Relaxed point defects in YCa2Pt (Pnma)

Each is one defect in a periodic cell, named by the atoms that it adds and removes. Nearby atoms may have rearranged, and its site needn't be the most stable one. Unless it was free, the lattice is the bulk crystal's, which may come from another functional.

One interstitial H atom (Ca8HPt4Y4), relaxed in PBE with the lattice free:
17
Lattice="0.001 0.0441 6.5241 7.5824 0.0064 0.001 0.0081 9.5701 0.0662" pbc="T T T"
H 0.065 9.502 0.069
Pt 2.913 2.35 0.214
Y 7.348 7.23 0.938
Ca 5.168 0.574 1.083
Ca 5.194 4.115 1.113
Ca 1.374 0.557 2.186
Ca 1.358 4.11 2.201
Y 3.553 7.109 2.369
Pt 6.704 2.32 3.136
Pt 1.001 7.165 3.46
Y 4.152 2.376 4.227
Ca 6.347 5.375 4.395
Ca 6.331 8.928 4.41
Ca 2.511 5.37 5.483
Ca 2.537 8.912 5.513
Y 0.357 2.256 5.658
Pt 4.792 7.135 6.382
